Relaxed surfaces of GdBi3Fe4O12 (Pm)

Miller indices refer to the conventional cell with roughly a = 5.5 Å, b = 7.9 Å, c = 5.7 Å, beta = 90.2°. A slab's termination, or an adsorbate's site, needn't be the most stable one. Unless it was free, the lattice is the bulk crystal's, which may come from another functional.

A (001) slab (6 Bi, 8 Fe, 2 Gd and 24 O atoms, net moment 14 μB), relaxed in r2SCAN+U with the first 16 atoms held:
40
Lattice="5.4154 0 0 -0.0002 7.7783 0 0 0 26.075" pbc="T T F"
Gd 5.391 7.778 11.264
O 3.291 3.89 11.459
Fe 2.77 1.923 11.619
Fe 2.77 5.858 11.618
O 2.218 0.002 11.771
Bi 0.097 3.888 11.858
O 4.438 1.551 12.727
O 4.436 6.229 12.73
O 1.74 2.29 13.346
O 1.739 5.49 13.345
Bi 2.81 0 14.146
O 4.946 3.889 14.293
Fe 0.051 1.935 14.42
Fe 0.051 5.842 14.418
O 0.586 0 14.642
Bi 2.702 3.89 14.714
O 1.822 2.154 7.857
O 1.82 5.624 7.851
Bi 2.758 0.001 8.336
O 4.981 3.887 8.587
Fe 0.229 2.036 8.895
Bi 2.781 3.891 8.915
Fe 0.229 5.738 8.891
O 0.696 7.776 8.962
O 3.897 1.443 9.819
O 3.896 6.332 9.815
O 1.084 2.25 10.586
O 1.084 5.526 10.582
O 3.853 1.519 15.496
O 3.852 6.26 15.495
O 1.119 2.375 16.217
O 1.118 5.404 16.216
Gd 0.015 7.776 17.025
Fe 2.889 1.827 17.146
O 3.337 3.889 17.063
Fe 2.889 5.959 17.146
O 2.221 0.002 17.38
Bi 5.39 3.889 17.695
O 4.481 1.73 18.134
O 4.482 6.048 18.135

A (010) slab (6 Bi, 8 Fe, 2 Gd and 24 O atoms, net moment 14.8 μB), relaxed in r2SCAN+U with the first 14 atoms held:
40
Lattice="5.4154 0 0 -0.0064 5.6554 0 0 0 29.3373" pbc="T T F"
O 4.436 1.447 13.13
O 3.871 4.33 13.104
Fe 2.77 0.334 13.5
Fe 0.051 3.135 13.517
O 1.739 2.062 13.869
O 1.102 4.876 13.866
O 3.291 0.175 15.468
Bi 0.097 0.574 15.47
O 4.947 3.01 15.47
Bi 2.702 3.431 15.469
O 1.74 2.062 17.069
O 1.104 4.875 17.072
Fe 2.77 0.335 17.435
Fe 0.051 3.136 17.424
O 3.325 0.084 7.703
O 4.869 2.891 7.715
Bi 5.383 0.707 7.859
Bi 2.826 3.547 7.862
O 1.76 2.037 9.199
O 1.067 4.909 9.244
Fe 2.719 0.362 9.637
Fe 0.076 3.158 9.638
O 3.66 4.151 9.849
O 4.572 1.225 9.863
O 2.246 0.477 11.544
O 0.562 3.364 11.556
Bi 2.767 2.87 11.732
Gd 0.015 5.638 11.659
O 4.511 1.363 17.659
O 3.86 4.305 17.73
O 2.247 0.472 19.296
O 0.487 3.332 19.306
Gd 5.355 0.002 19.403
Bi 2.846 2.862 19.668
O 4.31 1.585 20.828
O 3.903 4.426 20.915
Fe 2.583 0.237 21.201
Fe 0.171 3.109 21.217
O 1.715 2.001 21.442
O 1.092 4.812 21.442

A (101) slab (9 Bi, 12 Fe, 3 Gd and 36 O atoms, net moment 21 μB), relaxed in r2SCAN+U with the first 26 atoms held:
60
Lattice="7.7783 0 0 0.0015 7.8344 0 0 0 27.1592" pbc="T T F"
O 2.286 1.329 11.444
O 5.493 1.33 11.445
O 1.551 6.112 11.477
O 6.228 6.115 11.477
Bi 3.89 3.48 11.599
Bi 3.892 7.487 11.651
O 3.891 5.337 12.928
O 7.777 1.183 13.122
O 1.524 3.64 13.065
O 6.254 3.639 13.065
Fe 1.92 1.675 13.414
Fe 5.855 1.674 13.415
Fe 1.938 5.606 13.39
Fe 5.845 5.605 13.391
O 3.888 2.15 13.68
O 0.002 5.815 13.93
O 2.29 7.549 13.866
O 5.49 7.549 13.867
Gd 0.001 3.744 15.062
Bi 0.001 7.712 15.193
O 1.549 2.025 15.386
O 6.227 2.029 15.387
O 2.286 5.077 15.353
O 5.493 5.078 15.354
Bi 3.89 7.227 15.508
Bi 3.89 3.4 15.56
Bi 3.891 7.608 8.017
O 3.89 1.7 8.924
O 1.947 7.703 9.033
O 5.834 7.702 9.034
O 7.778 5.54 9.25
O 3.89 5.959 9.423
Fe 1.98 1.814 9.597
Fe 5.802 1.812 9.599
Fe 1.829 5.679 9.619
Fe 5.949 5.677 9.62
O 0.001 1.849 9.899
O 2.124 3.738 9.945
O 5.655 3.737 9.945
Gd 0.003 7.795 11.274
Bi 0.002 3.809 11.351
O 3.894 1.245 16.681
O 1.47 7.307 16.806
O 6.316 7.309 16.808
O 0.003 4.776 17.079
Fe 1.991 1.642 17.396
Fe 5.802 1.64 17.397
Fe 2.024 5.354 17.362
Fe 5.75 5.363 17.355
O 2.408 3.486 17.559
O 5.414 3.488 17.593
O 3.89 6.128 17.666
O 0.008 1.767 17.808
Gd 0.009 7.484 18.717
O 2.238 0.694 19.102
O 5.551 0.698 19.105
Bi 7.752 4.01 19.099
O 1.395 5.646 19.193
O 6.37 5.669 19.191
Bi 3.898 7.304 19.523

A (021) slab (12 Bi, 16 Fe, 4 Gd and 48 O atoms, net moment 28 μB), relaxed in r2SCAN+U with the first 30 atoms held:
80
Lattice="5.4154 0 0 -0.0129 13.7287 0 0 0 27.8785" pbc="T T F"
O 0.586 2.768 11.6
Bi 2.696 9.692 11.641
O 4.436 0.314 11.793
O 1.734 7.658 12.183
O 4.432 6.73 12.441
O 1.739 0.402 12.751
Gd 5.385 4.644 12.891
O 3.278 11.67 12.999
Fe 0.051 1.486 13.069
Fe 0.044 8.342 13.084
O 2.212 5.063 13.176
Bi 0.084 11.998 13.227
O 3.871 2.705 13.405
O 1.097 9.974 13.78
O 3.864 9.093 14.098
O 1.102 2.723 14.342
Bi 2.803 7.019 14.523
O 4.947 0.276 14.607
Fe 2.763 3.848 14.672
Fe 2.757 10.687 14.71
Bi 2.702 0.623 14.845
O 0.579 7.428 14.804
O 4.43 4.974 14.997
O 1.728 12.318 15.387
O 4.426 11.39 15.645
O 1.733 5.062 15.955
Gd 5.379 9.305 16.095
O 3.284 2.601 16.204
Fe 0.045 6.146 16.273
Fe 0.038 13.002 16.289
O 3.471 13.678 7.742
O 1.708 7.115 7.776
Bi 2.775 11.694 8.033
Bi 2.722 5.152 8.447
O 4.966 5.164 8.508
O 4.466 9.272 8.537
O 0.734 11.953 8.466
Fe 2.805 1.471 8.558
Fe 2.856 8.384 8.552
O 1.707 2.971 8.791
O 4.423 2.104 9.289
O 1.749 9.539 9.503
Bi 0.184 7.02 9.566
Gd 5.313 13.655 9.724
Fe 0.089 3.647 9.758
O 3.313 6.952 9.799
Fe 0.033 10.463 9.756
O 2.108 0.481 10.04
O 3.753 11.809 9.984
O 1.373 5.229 10.389
O 3.966 4.438 10.956
O 1.029 11.849 11.129
Bi 2.825 2.457 11.429
O 4.903 9.42 11.383
Fe 2.679 12.936 11.496
Fe 2.83 6.076 11.555
Bi 0.11 2.891 16.37
O 2.174 9.597 16.371
O 3.755 7.178 16.639
O 1.116 0.928 16.959
O 3.958 0.133 17.328
O 4.872 4.891 17.713
O 0.986 7.333 17.78
O 0.605 12.14 17.933
Bi 2.755 5.594 17.982
Fe 2.763 1.746 18.062
Fe 2.681 8.811 18.077
O 4.447 9.618 18.21
Bi 2.872 12.17 18.29
O 1.592 3.146 18.601
O 4.374 2.362 19.056
Gd 0.05 0.352 19.197
Fe 0.096 10.798 19.197
Fe 0.036 3.909 19.279
O 3.378 7.312 19.301
O 1.701 9.891 19.304
O 2.261 0.253 19.352
Bi 0.018 7.427 19.782
O 4.506 12.173 19.999
O 0.251 5.42 20.299

A (010) slab (24 Bi, 32 Fe, 8 Gd and 96 O atoms, net moment 56 μB), relaxed in r2SCAN+U:
160
Lattice="5.4154 0 0 -0.0254 22.6214 0 0 0 30.9386" pbc="T T F"
O 3.359 0.017 7.64
O 4.926 2.836 7.675
O 3.219 17.254 7.714
O 4.989 19.832 7.683
Bi 5.399 0.689 7.794
Bi 2.91 20.4 7.838
Bi 2.88 3.627 7.855
Bi 5.25 17.583 7.859
O 1.891 2.124 9.008
O 1.359 4.856 9.059
O 1.1 21.87 9.24
O 0.928 16.115 9.35
O 1.847 19.068 9.343
Fe 2.789 0.357 9.55
Fe 0.189 3.36 9.483
O 3.93 4.512 9.532
O 1.678 7.756 9.491
O 1.051 10.498 9.516
Fe 2.637 17.033 9.506
O 1.692 13.316 9.553
Fe 0.141 20.102 9.595
Fe 2.638 6.142 9.74
O 4.644 1.263 9.772
Fe 0.14 8.826 9.758
Fe 2.558 11.545 9.764
Fe 0.1 14.323 9.772
O 3.766 21.129 9.786
O 4.622 18.292 9.867
O 4.287 7.259 10.143
O 3.878 10.067 10.053
O 4.275 12.825 10.133
O 3.864 15.596 10.083
O 2.28 0.561 11.426
O 0.474 3.481 11.411
Bi 2.827 8.644 11.366
Bi 2.818 14.096 11.352
O 2.212 17.411 11.518
Bi 2.737 19.68 11.508
O 0.56 20.324 11.502
Gd 5.352 5.77 11.62
O 2.203 6.099 11.603
Gd 5.333 11.31 11.562
Gd 5.356 16.884 11.563
Gd 0.026 22.617 11.565
O 0.466 8.993 11.679
O 2.217 11.705 11.697
O 0.474 14.605 11.651
Bi 2.779 2.871 11.756
O 4.37 1.562 12.919
O 4.389 18.414 13.025
O 3.913 21.359 12.968
O 3.859 4.385 13.061
O 3.873 10.003 13.221
O 4.438 7.069 13.274
O 4.496 12.674 13.336
O 3.865 15.605 13.309
Fe 2.794 0.285 13.43
Fe 0.003 20.112 13.45
Fe 0.046 3.195 13.459
Fe 2.719 6.041 13.522
Fe 2.748 17.295 13.481
O 1.761 2.155 13.568
Fe 0.001 8.833 13.577
Fe 2.765 11.635 13.585
Fe 0.072 14.451 13.563
O 1.128 21.848 13.72
O 1.042 4.932 13.78
O 1.713 19.032 13.767
O 1.172 16.118 13.88
O 1.633 7.662 14.029
O 1.124 10.475 13.993
O 1.674 13.281 14.011
Bi 2.757 14.821 15.321
O 3.271 0.202 15.36
O 4.997 3.009 15.388
Bi 0.068 6.279 15.398
Bi 0.069 11.93 15.392
O 4.902 19.949 15.378
Bi 2.629 20.393 15.432
O 3.226 5.843 15.471
Bi 2.641 9.082 15.512
O 3.214 17.152 15.471
Bi 0.056 17.587 15.545
Bi 0.08 0.621 15.552
Bi 2.769 3.513 15.622
O 4.916 8.639 15.567
O 3.26 11.513 15.581
O 4.984 14.32 15.556
O 1.687 1.971 16.932
O 1.621 18.972 16.915
O 1.111 21.786 16.951
O 1.186 4.807 17.065
O 1.728 7.723 17.177
O 1.142 10.538 17.221
O 1.03 16.242 17.163
Fe 2.776 0.324 17.354
Fe 0.085 3.142 17.383
O 1.75 13.465 17.374
Fe 2.707 17.351 17.417
Fe -0.012 20.142 17.368
Fe 2.761 5.986 17.459
Fe 0.016 8.804 17.496
Fe 2.783 11.597 17.509
Fe 0.033 14.505 17.485
O 4.51 1.36 17.607
O 3.878 4.295 17.634
O 4.425 18.378 17.672
O 3.858 21.311 17.72
O 4.404 7.102 17.918
O 3.847 15.695 17.883
O 3.926 10.049 17.975
O 4.359 12.87 18.023
O 2.229 0.395 19.242
Bi 2.766 14.179 19.188
O 0.485 3.291 19.294
Gd 5.341 17.078 19.323
O 2.188 17.407 19.336
O 0.452 20.3 19.266
Gd 5.368 5.571 19.38
O 2.225 6.1 19.423
Bi 2.751 8.369 19.435
O 0.575 9.015 19.443
Gd 0.039 11.308 19.379
Gd 5.321 22.617 19.38
O 2.268 11.87 19.516
O 0.463 14.785 19.533
Bi 2.83 2.784 19.592
Bi 2.814 19.95 19.573
O 4.287 1.513 20.809
O 4.273 18.565 20.799
O 3.877 4.283 20.859
O 3.865 21.373 20.887
O 4.635 6.981 21.076
Fe 2.568 0.229 21.173
Fe 0.112 3.008 21.174
O 3.779 9.815 21.158
O 4.633 12.57 21.175
Fe 2.624 17.447 21.198
Fe 0.126 20.129 21.187
O 1.705 2.001 21.39
Fe 2.647 5.719 21.434
Fe 0.154 8.788 21.351
Fe 2.777 11.664 21.393
O 3.92 15.817 21.411
O 1.036 21.803 21.425
Fe 0.178 14.662 21.464
O 1.664 19.06 21.451
O 0.939 4.799 21.592
O 1.86 7.754 21.599
O 1.114 10.555 21.708
O 1.882 13.432 21.937
O 1.347 16.161 21.883
Bi 5.259 6.268 23.083
Bi 2.92 9.087 23.105
Bi 2.869 14.938 23.089
O 3.228 5.94 23.227
Bi 5.384 11.993 23.154
O 5.001 8.518 23.262
O 3.344 11.323 23.306
O 4.912 14.14 23.271
